Relaxed structures: amorphous SiO2/HfO2 with an oxide layer of 75% W and 25% Te

Each slab has the added oxide between SiO2 below and HfO2 above. Learned potentials melted, quenched and relaxed it. DFT then relaxed only its middle, for up to 12 steps.

A slab (Hf24O118Si24Te2W6), relaxed in r2SCAN:
174
Lattice="10.5 0 0 0 10.5 0 0 0 31" pbc="T T F"
O 3.506 0.895 5.364
O 6.03 0.002 5.491
O 0.724 1.404 5.514
O 8.492 1.073 5.592
O 3.828 8.836 5.803
Si 4.524 10.298 6.027
Si 2.151 1.126 6.247
Si 7.138 0.727 6.437
Si 9.848 1.529 6.371
O 7.426 4.479 6.42
O 1.508 7.546 6.364
O 4.62 3.964 6.476
O 1.972 4.996 6.573
O 9.909 5.659 6.654
O 9.697 3.078 6.778
Si 2.565 8.672 6.847
O 6.497 2.115 7.007
Si 0.924 6.165 7.038
O 1.912 10.171 6.968
O 2.488 2.455 7.143
Si 6.124 3.7 7.079
Si 3.104 3.962 7.143
Si 8.919 4.444 7.126
O 7.571 10.186 7.62
O 4.598 0.019 7.665
O 9.974 0.565 7.684
O 3.237 8.404 8.321
Si 8.942 10.105 8.502
O 6.092 4.233 8.622
O 3.309 4.565 8.608
O 0.801 6.593 8.607
O 8.658 4.427 8.744
O 9.435 8.549 8.737
Si 4.135 9.627 8.95
Si 10.479 7.584 9.586
Si 7.331 4.24 9.68
O 5.447 9.085 9.746
O 8.721 0.335 9.923
O 3.244 10.471 10.018
Si 3.568 4.693 10.154
O 0.895 8.647 10.401
O 7.166 2.857 10.519
O 4.582 5.87 10.633
O 4.155 3.296 10.713
O 7.362 5.404 10.809
O 9.902 6.628 10.777
O 2.173 4.981 10.935
Si 5.837 9.158 11.329
Si 8.519 0.011 11.49
O 7.428 9.303 11.549
Si 3.33 0.074 11.646
Si 0.719 9.134 11.944
O 4.894 10.298 11.996
Si 7.04 2.554 12.122
O 5.375 7.868 12.118
O 9.986 10.182 12.088
O 3.035 1.521 12.247
Si 4.766 6.416 12.163
O 7.851 1.193 12.347
Si 3.991 2.807 12.25
O 2.186 9.66 12.349
Si 7.433 5.298 12.443
Si 10.127 6.497 12.392
Si 2.263 5.161 12.559
O 5.517 2.499 12.71
O 7.78 3.78 12.878
O 0.703 5.391 12.942
O 3.291 6.405 12.853
O 0.264 7.903 12.906
O 5.922 5.593 12.976
O 8.647 6.221 13.005
O 3.118 3.88 13.115
O 9.312 2.013 14.694
O 6.88 8.308 15.232
O 2.437 5.484 15.478
O 4.458 7.12 16.056
O 2.995 0.019 16.216
W 9.096 1.82 16.355
O 7.802 0.515 16.503
Te 9.95 8.191 16.495
O 0.185 0.754 16.639
W 6.098 7.604 16.576
O 7.828 3.155 16.711
O 0.023 6.346 16.669
O 6.939 6.036 16.797
W 3.246 5.673 16.959
O 10.315 3.454 17.087
O 4.694 4.583 17.073
W 1.848 0.3 17.435
O 0.917 8.879 17.42
Hf 6.603 4.228 17.79
O 6.13 9.035 17.845
O 8.773 8.147 17.903
O 2.208 1.978 18.012
O 2.014 4.65 18.02
W 10.42 4.999 17.978
O 2.686 7.101 18.015
O 5.778 2.299 18.331
Hf 6.893 0.55 18.369
O 8.711 5.061 18.354
O 8.905 1.207 18.627
O 5.17 6.984 18.646
O 2.473 10.004 18.983
O 0.16 6.681 19.412
Hf 1.889 8.059 19.522
Hf 2.15 3.09 19.698
O 0.357 4.214 19.741
O 5.276 10.297 19.668
O 6.708 4.334 19.808
W 5.64 8.258 19.776
O 7.549 9.55 19.831
O 3.859 4.216 19.937
O 0.192 9.217 19.971
O 7.209 7.151 20.083
Hf 9.058 8.018 20.06
Te 9.128 2.43 20.16
O 7.163 1.721 20.256
O 3.844 8.396 20.337
O 0.583 1.716 20.386
Hf 5.312 2.696 20.433
O 3.421 1.72 20.514
O 2.043 6.614 21.156
Hf 3.935 10.393 21.305
Hf 0.263 5.414 21.409
Hf 7.169 5.511 21.404
O 5.357 6.573 21.377
Hf 3.706 5.475 21.504
O 9.085 6.552 21.509
Hf 0.237 10.491 21.478
Hf 7.167 0.132 21.556
O 9.028 1.225 21.668
O 1.974 4.066 21.843
O 5.445 1.24 21.913
O 9.043 4.074 21.881
O 5.689 9.159 21.883
O 9.035 9.245 21.914
O 2.055 9.647 21.873
O 5.519 4.061 21.977
O 0.292 5.195 23.561
O 3.777 5.196 23.561
O 7.281 5.194 23.557
O 0.29 10.446 23.565
O 3.785 10.444 23.569
O 7.289 10.445 23.57
O 0.291 2.668 23.763
O 3.788 2.668 23.762
O 7.293 2.67 23.759
O 0.285 7.92 23.756
O 3.784 7.919 23.762
O 7.286 7.919 23.753
Hf 2.039 3.786 24.049
Hf 5.538 3.785 24.043
Hf 9.042 3.783 24.046
Hf 2.035 9.037 24.05
Hf 9.037 9.037 24.049
Hf 5.536 9.036 24.053
Hf 3.782 6.447 25.146
Hf 7.284 6.449 25.142
Hf 0.285 6.45 25.146
Hf 0.291 1.197 25.153
Hf 3.79 1.199 25.152
Hf 7.291 1.202 25.152
O 2.035 5.157 25.523
O 5.532 5.156 25.512
O 9.035 5.158 25.513
O 2.037 10.405 25.524
O 5.539 10.406 25.526
O 9.044 10.406 25.523
O 2.041 2.348 25.58
O 5.542 2.349 25.572
O 9.04 2.349 25.579
O 2.031 7.599 25.576
O 5.537 7.596 25.574
O 9.032 7.598 25.573

A slab (Hf24O118Si24Te2W6), relaxed in r2SCAN:
174
Lattice="10.5 0 0 0 10.5 0 0 0 31" pbc="T T F"
O 4.682 3.587 5.478
O 3.889 1.062 5.563
O 7.399 4.626 5.59
O 5.248 6.187 5.556
O 4.439 8.883 5.653
O 2.062 2.992 5.915
O 0.279 1.008 5.995
Si 5.783 4.693 5.974
Si 3.622 2.554 6.201
O 9.86 3.636 6.166
O 9.553 6.292 6.324
O 8.658 9.953 6.251
Si 5.192 7.603 6.35
Si 4.602 10.347 6.36
O 6.201 0.14 6.527
Si 0.587 2.57 6.487
Si 8.778 4.847 6.491
O 6.732 8.081 6.628
O 0.325 8.695 6.762
Si 10.162 10.208 6.792
Si 7.301 9.563 7.03
Si 10.303 7.266 7.416
O 5.727 4.439 7.566
O 4.367 7.405 7.721
O 3.867 2.398 7.821
O 4.069 10.345 7.905
O 8.222 4.952 8.037
O 1.017 6.368 8.032
O 0.714 2.523 8.103
O 10.142 0.188 8.347
O 7.586 9.566 8.633
Si 6.739 4.906 8.724
O 9.318 7.638 8.66
Si 4.22 1.172 8.847
Si 10.347 1.604 9.114
Si 4.479 6.776 9.194
O 3.244 5.713 9.341
O 5.979 6.191 9.336
O 8.943 2.351 9.414
O 5.69 1.34 9.548
Si 1.643 5.958 9.469
Si 8.502 8.648 9.624
O 6.859 3.904 9.951
O 3.208 0.98 10.095
O 0.959 4.662 10.199
O 4.28 7.875 10.351
O 0.604 1.413 10.496
O 1.345 7.227 10.453
Si 8.14 3.163 10.566
O 9.491 9.462 10.643
O 7.523 7.87 10.673
Si 6.152 1.181 11.118
O 9.074 4.285 11.28
O 6.515 10.144 11.384
O 7.447 2.062 11.533
Si 0.158 4.471 11.62
Si 3.476 0.759 11.692
Si 4.113 8.189 11.926
O 4.856 1.542 12.033
Si 6.961 8.709 11.956
Si 0.704 1.56 12.094
Si 1.314 7.19 12.07
O 3.629 9.705 12.065
Si 9.706 9.464 12.269
O 2.22 1.272 12.538
O 0.479 3.123 12.464
O 0.582 5.783 12.504
O 2.881 7.295 12.573
O 5.616 8.013 12.584
O 0.414 8.412 12.64
O 10.169 0.463 12.712
O 8.277 8.965 12.915
O 3.345 1.512 15.337
O 0.136 9.54 15.417
O 6.435 2.658 15.602
Te 0.951 7.914 15.822
O 8.753 1.025 16.197
O 2.65 8.39 16.428
O 1.163 2.956 16.614
O 8.94 3.718 16.641
W 2.707 1.954 16.837
W 7.564 2.266 16.805
O 5.107 9.334 17.094
O 8.085 9.254 17.13
O 1.652 0.33 17.225
O 3.626 3.605 17.24
O 5.906 5.22 17.269
Hf 10.049 10.324 17.318
O 0.162 8.199 17.511
O 0.46 5.354 17.613
O 6.679 0.85 17.836
W 10.34 3.754 17.774
Hf 3.224 9.571 17.993
W 6.623 9.39 18.084
O 3.723 1.148 18.215
O 10.205 1.686 18.263
W 4.597 4.824 18.266
O 7.24 3.113 18.437
O 3.574 6.29 18.368
O 6.734 7.599 18.755
O 9.894 9.621 19.396
O 9.75 3.762 19.514
O 1.975 8.537 19.495
O 4.77 3.421 19.634
O 4.39 9.072 19.567
Te 0.21 7.686 19.702
O 7.028 9.956 19.817
Hf 6.874 1.782 19.892
O 1.783 3.241 19.867
O 8.198 5.566 19.979
O 5.319 5.729 20.02
O 1.811 0.631 20.116
Hf 0.148 1.841 20.282
O 5.148 1.013 20.43
Hf 3.38 1.929 20.381
O 1.737 6.228 20.37
W 7.039 6.869 20.445
Hf 3.611 7.158 20.422
O 8.703 1.309 20.49
O 8.243 8.01 21.077
O 5.654 7.816 21.33
O 6.957 3.24 21.358
Hf 8.775 9.961 21.432
O 0.209 8.429 21.497
Hf 5.138 9.786 21.542
Hf 5.197 4.335 21.616
Hf 8.845 4.37 21.564
Hf 1.637 4.566 21.551
Hf 1.77 9.726 21.62
O 0.01 3.171 21.821
O 3.455 3.256 21.878
O 3.314 8.503 21.881
O 0.022 0.467 22.018
O 10.344 5.648 22.047
O 3.579 5.749 21.998
O 6.964 0.186 22.13
O 3.427 0.533 22.064
O 6.937 5.692 22.084
O 1.703 4.55 23.709
O 5.201 4.549 23.708
O 8.697 4.551 23.711
O 1.712 9.8 23.705
O 5.213 9.799 23.709
O 8.708 9.802 23.706
O 1.705 1.829 23.899
O 5.206 1.828 23.906
O 8.705 1.832 23.902
O 1.706 7.078 23.903
O 5.208 7.079 23.905
O 8.707 7.079 23.904
Hf 3.455 0.715 24.189
Hf 6.956 0.715 24.192
Hf 10.455 0.717 24.184
Hf 3.456 5.965 24.189
Hf 6.955 5.964 24.193
Hf 10.455 5.965 24.191
Hf 1.703 3.301 25.292
Hf 5.202 3.303 25.294
Hf 8.702 3.301 25.296
Hf 1.709 8.553 25.291
Hf 5.21 8.552 25.295
Hf 8.709 8.552 25.292
O 3.45 2.157 25.714
O 6.954 2.154 25.72
O 10.455 2.154 25.716
O 3.451 4.6 25.666
O 6.946 4.597 25.669
O 10.448 4.597 25.665
O 3.458 7.409 25.714
O 6.96 7.405 25.72
O 10.459 7.406 25.719
O 6.961 9.848 25.668
O 10.458 9.848 25.658
O 3.46 9.851 25.666

A slab (Hf24O118Si24Te2W6), relaxed in r2SCAN:
174
Lattice="10.5 0 0 0 10.5 0 0 0 31" pbc="T T F"
O 6.951 3.549 5.447
O 6.337 0.711 5.517
O 4.456 2.57 5.818
O 8.089 6.135 5.773
O 9.718 8.455 5.83
Si 6.037 2.273 5.959
O 7.079 8.586 5.999
O 1.895 8.942 5.981
O 0.237 0.528 6.124
Si 7.242 4.876 6.42
Si 8.378 7.651 6.365
Si 0.393 9.435 6.423
Si 6.135 9.835 6.439
O 2.039 2.406 6.455
O 3.613 6.975 6.509
O 4.548 9.423 6.489
O 5.799 5.492 6.813
Si 3.227 8.515 6.837
O 9.952 2.892 6.945
Si 0.662 1.818 7.03
Si 3.451 2.865 7.074
O 3.433 4.455 7.356
Si 4.321 5.8 7.379
O 6.229 2.314 7.557
O 8.01 4.345 7.764
O 6.647 10.227 7.936
O 8.595 7.397 7.952
O 0.296 9.447 8.036
Si 8.977 3.139 8.228
O 2.76 8.645 8.411
O 3.767 2.085 8.491
Si 6.831 1.205 8.557
O 0.946 1.65 8.641
O 8.358 1.677 8.659
O 4.397 6.359 8.876
Si 1.286 8.733 9.098
O 0.512 7.299 9.275
Si 9.339 7.17 9.404
O 9.894 3.528 9.512
Si 0.785 2.755 9.849
O 5.941 1.422 9.871
Si 4.471 2.101 9.932
O 1.88 3.949 10.061
O 8.762 5.866 10.248
O 8.881 8.462 10.234
O 4.439 3.639 10.444
Si 4.821 6.543 10.418
O 1.326 9.635 10.454
O 6.227 5.838 10.779
O 5.01 8.098 10.852
O 3.63 1.229 11.015
Si 3.108 4.356 11.048
O 0.878 1.833 11.152
O 3.531 5.913 11.187
Si 7.651 5.351 11.374
O 9.595 0.115 11.512
Si 0.712 0.257 11.486
Si 8.638 9.344 11.539
O 7.073 9.768 11.48
O 7.463 3.809 11.921
Si 5.775 8.962 11.982
O 5.592 2.077 12.412
Si 4.362 1.072 12.467
O 2.747 3.892 12.546
O 4.718 10.008 12.604
O 8.073 6.046 12.779
O 1.375 0.063 12.938
O 8.976 8.513 12.887
Si 6.627 3.074 13.172
O 6.259 7.976 13.201
O 3.408 1.575 13.684
Si 2.68 3.042 13.884
Te 7.904 7.417 14.044
O 7.47 1.998 14.082
O 5.747 4.13 14.063
O 1.232 2.512 14.373
W 1.458 0.473 14.832
O 3.602 6.574 14.865
Te 4.046 8.408 15.04
O 5.355 0.552 15.118
O 7.832 9.602 15.12
O 10.337 0.191 15.192
O 3.256 3.866 15.187
O 2.302 9.301 15.16
O 6.216 6.4 15.343
W 7.01 0.7 15.525
O 8.688 4.879 15.576
W 4.981 5.176 15.613
O 2.116 1.29 16.351
O 7.716 2.252 16.529
Hf 1.879 3.296 16.715
O 1.185 5.396 16.683
W 8.714 3.699 16.83
O 5.65 4.037 16.825
O 10.071 7.873 16.849
O 4.565 8.576 16.799
O 10.383 3.084 17.056
O 6.918 0.057 17.238
O 4.205 5.888 17.221
Hf 8.294 9.025 17.312
O 9.676 0.163 17.655
W 0.785 6.834 17.654
O 7.597 7.33 17.774
O 2.194 7.862 17.828
O 2.935 3.542 18.256
O 8.243 4.395 18.408
Hf 4.215 7.617 18.586
Hf 4.66 4.461 18.86
O 5.762 6.113 19.288
O 0.237 6.27 19.267
W 9.739 0.221 19.407
O 5.782 8.634 19.423
O 8.456 9.181 19.38
O 0.635 1.446 19.503
O 6.046 2.985 19.483
O 3.202 6.144 19.65
Hf 7.313 7.248 19.786
O 3.413 9.208 19.933
O 0.39 9.373 20.014
O 8.558 1.464 20.072
Hf 8.03 3.527 20.296
O 3.324 1.982 20.735
O 8.476 5.746 20.722
O 10.019 3.631 20.81
O 4.413 4.317 20.986
Hf 1.458 2.294 21.088
Hf 5.194 2.367 21.248
Hf 10.393 5.569 21.224
Hf 1.939 9.053 21.204
Hf 5.197 9.125 21.29
Hf 3.335 5.825 21.61
O 5.928 0.488 21.671
O 1.246 7.171 21.735
O 6.61 7.761 21.712
O 6.831 3.643 21.834
O 1.684 4.349 21.754
O 1.474 0.435 21.865
O 3.74 7.767 21.904
O 5.165 2.253 23.447
O 10.416 2.252 23.441
O 5.166 5.752 23.448
O 10.416 5.753 23.442
O 5.167 9.252 23.447
O 10.417 9.252 23.443
O 2.444 2.248 23.643
O 7.692 2.248 23.643
O 2.444 5.748 23.641
O 7.692 5.749 23.642
O 2.445 9.248 23.639
O 7.694 9.247 23.643
Hf 1.332 0.498 23.926
Hf 6.581 0.497 23.932
Hf 1.331 3.998 23.926
Hf 6.58 3.998 23.931
Hf 1.331 7.498 23.925
Hf 6.58 7.498 23.931
Hf 3.917 2.246 25.032
Hf 9.169 2.247 25.027
Hf 3.916 5.747 25.032
Hf 9.168 5.747 25.028
Hf 3.916 9.246 25.03
Hf 9.169 9.246 25.029
O 5.212 0.499 25.404
O 10.463 0.501 25.399
O 5.212 3.999 25.405
O 10.463 3.999 25.398
O 5.212 7.501 25.405
O 10.464 7.5 25.4
O 2.771 0.497 25.454
O 8.024 0.497 25.455
O 2.771 3.998 25.454
O 8.023 3.998 25.454
O 2.77 7.497 25.453
O 8.023 7.497 25.456

A slab (Hf24O118Si24Te2W6), relaxed in r2SCAN:
174
Lattice="10.5 0 0 0 10.5 0 0 0 31" pbc="T T F"
O 7.549 8.555 5.391
O 10.416 8.448 5.528
O 9.002 6.321 5.572
O 5.518 10.246 5.735
O 6.22 2.295 5.922
Si 8.935 7.883 5.932
O 3.552 1.296 6.032
O 8.865 1.651 6.115
O 2.268 9.375 6.144
O 2.024 6.709 6.185
O 0.997 1.225 6.261
O 0.493 4.634 6.331
Si 5.123 1.172 6.413
O 8.237 4.099 6.382
Si 1.264 8.144 6.431
Si 6.49 9.203 6.47
Si 7.66 2.62 6.634
Si 9.44 5.14 6.6
Si 2.34 0.419 6.666
Si 10.136 1.412 7.086
Si 1.809 5.321 7.051
O 5.609 8.139 7.325
O 3.163 4.462 7.353
O 8.773 8.165 7.54
O 7.305 10.165 7.518
O 9.89 0.076 7.964
O 0.75 8.021 7.98
O 5.156 1.197 8.05
O 10.246 2.674 8.114
O 9.471 5.821 8.078
O 7.465 2.416 8.239
Si 8.641 9.618 8.242
O 2.434 0.303 8.276
O 1.423 5.681 8.604
Si 4.047 4.688 8.745
O 5.323 3.706 8.751
O 4.529 6.225 8.757
Si 0.167 6.698 8.777
Si 5.025 7.752 8.801
Si 6.013 2.256 8.947
O 3.753 8.69 9.218
Si 2.815 9.955 9.593
Si 10.103 2.934 9.727
O 6.291 7.758 9.82
O 8.383 9.435 9.815
O 3.352 4.308 10.145
O 9.199 4.166 10.339
O 10.291 7.099 10.252
O 9.463 1.596 10.378
O 1.073 3.172 10.371
O 1.446 9.659 10.446
O 3.674 0.462 10.527
O 6.184 1.734 10.454
Si 7.309 8.616 10.723
Si 2.326 3.705 11.219
O 6.331 9.659 11.473
Si 6.341 0.748 11.733
O 3.105 7.684 11.735
Si 9.787 7.247 11.774
O 8.243 7.787 11.757
Si 9.321 1.469 11.994
Si 9.012 4.347 11.974
Si 1.034 9.752 12.023
Si 3.466 0.939 12.051
O 2.91 2.457 12.086
O 2.098 4.913 12.306
O 10.392 0.344 12.425
O 7.801 1.04 12.359
O 7.453 4.404 12.405
O 9.745 5.75 12.421
O 0.343 8.309 12.464
O 9.647 2.962 12.606
O 4.996 0.985 12.669
O 4.901 5.828 12.658
W 3.251 6.355 12.815
O 2.408 10.379 12.756
Te 6.188 3.952 13.821
O 7.215 2.487 14.455
O 3.143 7.051 14.466
O 6.875 5.271 14.975
Te 4.46 8.949 14.995
O 5.899 7.724 15.231
O 5.614 10.431 15.385
O 5.221 3.223 15.823
Hf 6.374 1.593 16.026
O 8.329 0.295 16.224
W 6.354 6.387 16.509
O 8.723 3.281 16.619
O 4.755 5.659 16.703
O 8.287 6.126 16.845
O 3.847 8.995 16.768
O 1.587 2.786 17.23
O 4.58 1.566 17.53
Hf 4.65 3.761 17.712
W 8.761 4.568 17.748
O 6.332 7.601 17.845
O 1.877 0.243 17.871
W 8.443 0.476 17.954
O 6.637 4.758 17.991
O 7.059 1.569 18.08
O 10.478 4.918 18.054
Hf 3.861 10.388 18.206
O 10.003 1.313 18.405
O 2.984 4.515 18.391
W 1.371 1.83 18.604
O 8.038 9.405 18.686
O 8.454 3.702 19.465
Hf 1.53 5.085 19.562
O 5.308 9.707 19.561
O 5.3 3.368 19.682
O 2.893 1.975 19.752
O 2.699 6.816 19.776
Hf 6.67 8.145 19.802
O 0.594 3.127 19.912
O 7.958 6.49 19.859
O 5.431 6.446 19.996
O 0.223 6.73 19.953
O 2.816 9.824 19.975
O 10.483 9.808 20.02
Hf 6.703 4.825 20.212
Hf 1.515 8.315 20.441
O 8.252 0.819 20.725
Hf 4.082 2.995 21.208
O 2.828 4.647 21.191
Hf 9.534 3.189 21.26
O 8.218 8.62 21.292
Hf 3.965 6.412 21.356
Hf 9.315 6.527 21.357
Hf 4.255 9.803 21.377
W 9.374 10.132 21.378
O 8.112 4.692 21.696
O 4.923 1.208 21.796
O 0.11 4.82 21.768
O 5.506 8.248 21.77
O 10.441 1.223 21.904
O 5.33 4.678 21.856
O 2.902 8.187 21.885
O 0.109 8.271 21.948
O 4.162 2.995 23.492
O 9.415 2.999 23.482
O 4.164 6.492 23.491
O 9.415 6.491 23.482
O 4.167 9.992 23.49
O 9.418 9.991 23.482
O 1.442 2.987 23.684
O 6.689 2.991 23.687
O 1.442 6.487 23.686
O 6.691 6.49 23.687
O 1.445 9.988 23.681
O 6.692 9.99 23.683
Hf 0.332 1.236 23.966
Hf 5.579 1.239 23.976
Hf 0.329 4.737 23.969
Hf 5.577 4.741 23.977
Hf 0.332 8.236 23.966
Hf 5.58 8.241 23.975
Hf 2.913 2.986 25.076
Hf 8.167 2.99 25.069
Hf 2.914 6.486 25.076
Hf 8.168 6.488 25.07
Hf 2.914 9.986 25.073
Hf 8.168 9.989 25.067
O 4.21 1.24 25.447
O 9.462 1.242 25.436
O 9.461 4.742 25.443
O 4.21 8.239 25.447
O 9.462 8.239 25.438
O 1.768 1.235 25.497
O 7.023 1.239 25.497
O 1.767 4.735 25.499
O 4.208 4.741 25.45
O 7.02 4.74 25.5
O 1.768 8.238 25.497
O 7.022 8.241 25.498

A slab (Hf24O118Si24Te2W6), relaxed in r2SCAN:
174
Lattice="10.5 0 0 0 10.5 0 0 0 31" pbc="T T F"
O 6.747 2.186 5.539
O 5.884 4.93 5.453
O 7.482 9.965 5.606
O 4.007 6.961 5.738
O 6.456 7.503 5.751
O 4.28 2.982 5.902
O 2.08 8.963 5.946
O 2.395 1.121 6.021
Si 5.82 3.424 6.109
O 1.711 3.65 6.105
O 1.597 6.34 6.075
Si 5.43 6.338 6.181
Si 7.099 0.85 6.406
Si 2.645 7.499 6.427
Si 7.484 8.54 6.417
Si 2.865 2.581 6.542
O 9.919 5.189 6.525
O 8.898 7.745 6.464
Si 1.023 4.974 6.716
Si 1.762 10.338 6.776
O 0.201 0.15 7.105
O 5.765 0.5 7.305
O 8.332 1.097 7.426
Si 9.241 6.435 7.354
O 6.34 3.605 7.65
O 5.428 6.012 7.796
O 7.943 5.783 8.045
O 2.886 7.628 8.032
O 7.07 8.876 7.965
O 3.097 2.569 8.142
Si 9.657 0.679 8.236
O 2.472 10.2 8.22
O 1.308 4.886 8.318
Si 6.574 5.019 8.433
O 10.321 6.966 8.475
Si 6.027 9.979 8.556
O 10.076 2.051 9.03
Si 3.154 8.936 8.954
O 4.735 9.194 9.084
O 9.517 9.962 9.329
Si 0.503 5.813 9.416
Si 3.106 2.367 9.722
O 6.603 0.186 9.912
O 6.386 4.833 10.002
O 9.652 5.072 9.984
O 4.304 1.344 10.058
O 1.746 1.764 10.363
O 3.438 3.746 10.516
O 2.748 8.791 10.458
Si 0.163 2.018 10.569
O 1.413 6.242 10.675
Si 5.668 1.088 10.877
Si 9.684 9.838 10.945
O 6.517 2.432 11.138
O 9.924 0.862 11.423
Si 6.522 4.019 11.378
O 10.398 3.266 11.537
Si 9.51 4.615 11.524
O 0.475 9.053 11.502
O 8.433 9.137 11.688
Si 2.042 9.011 11.853
O 7.967 4.407 12.021
Si 3.651 3.912 12.12
O 5.199 0.479 12.323
O 5.236 4.386 12.336
Si 1.38 6.136 12.375
O 10.278 5.664 12.458
O 2.63 10.315 12.618
O 2.605 5.023 12.657
O 2.266 7.612 12.671
O 3.464 2.434 12.809
O 7.354 7.13 12.887
Si 3.798 0.855 13.113
Te 8.037 8.824 13.585
O 4.792 6.968 13.831
O 9.732 8.173 14.098
O 1.14 6.346 14.184
Te 6.443 6.33 14.41
O 3.957 0.654 14.713
Hf 3.043 6.885 14.839
O 7.128 7.817 15.3
O 3.094 4.816 15.363
O 2.79 8.839 15.353
W 10.45 7.002 15.544
O 9.4 5.689 15.801
O 1.579 0.752 16.178
W 3.048 10.428 16.255
O 4.268 6.687 16.513
O 1.41 6.828 16.568
O 6.779 1.181 16.693
O 9.672 8.336 16.741
O 5.255 9.258 17.008
O 5.247 4.096 17.072
W 3.651 4.702 17.07
O 4.206 1.039 17.388
W 5.868 0.316 17.835
O 2.639 3.38 17.874
O 2.705 9.461 17.947
O 8.077 6.701 18.077
Hf 4.17 7.893 18.178
O 7.627 9.72 18.167
W 8.762 8.356 18.353
O 3.304 5.885 18.541
O 10.324 8.443 19.39
O 6.226 1.409 19.493
O 5.55 7.144 19.476
O 0.916 0.935 19.626
O 8.749 1.547 19.604
O 4.817 9.699 19.55
Hf 1.968 2.716 19.684
O 8.622 4.222 19.721
O 0.867 4.528 19.738
O 6.248 4.247 19.824
Hf 7.38 6.096 19.936
O 2.913 7.913 19.975
O 7.991 8.067 20.147
Hf 2.393 9.967 20.054
O 3.344 1.335 20.302
W 7.589 2.744 20.255
Hf 2.339 5.937 20.337
O 3.252 4.022 20.62
Hf 5.067 0.629 21.195
Hf 10.083 0.918 21.24
Hf 10.091 4.512 21.293
O 8.923 6.164 21.331
Hf 4.826 8.075 21.259
Hf 4.988 4.556 21.377
Hf 9.679 8.198 21.37
O 0.833 2.696 21.631
O 3.813 6.232 21.648
O 0.913 9.685 21.585
O 6.09 2.596 21.691
O 6.292 6.172 21.743
O 3.605 9.703 21.719
O 8.882 9.941 21.653
O 8.649 2.737 21.772
O 0.907 6.172 21.753
O 6.189 9.58 21.799
O 5.065 0.938 23.4
O 10.314 0.94 23.398
O 5.061 4.427 23.402
O 10.31 4.428 23.408
O 5.063 7.928 23.395
O 10.312 7.926 23.397
O 2.338 0.931 23.589
O 7.589 0.934 23.596
O 2.335 4.427 23.602
O 7.586 4.431 23.605
O 2.334 7.924 23.586
O 7.586 7.932 23.593
Hf 1.219 2.678 23.888
Hf 6.47 2.682 23.89
Hf 1.218 6.175 23.887
Hf 6.471 6.18 23.884
Hf 1.223 9.678 23.875
Hf 6.473 9.682 23.883
Hf 3.804 0.927 24.979
Hf 9.058 0.932 24.983
Hf 3.806 4.426 24.985
Hf 9.054 4.43 24.991
Hf 3.803 7.925 24.974
Hf 9.055 7.931 24.98
O 5.094 9.679 25.347
O 10.346 9.682 25.342
O 2.655 2.674 25.414
O 5.094 2.68 25.359
O 7.907 2.68 25.418
O 10.346 2.678 25.362
O 2.656 6.181 25.411
O 5.094 6.179 25.351
O 7.905 6.186 25.413
O 10.345 6.183 25.359
O 2.656 9.676 25.4
O 7.907 9.681 25.411
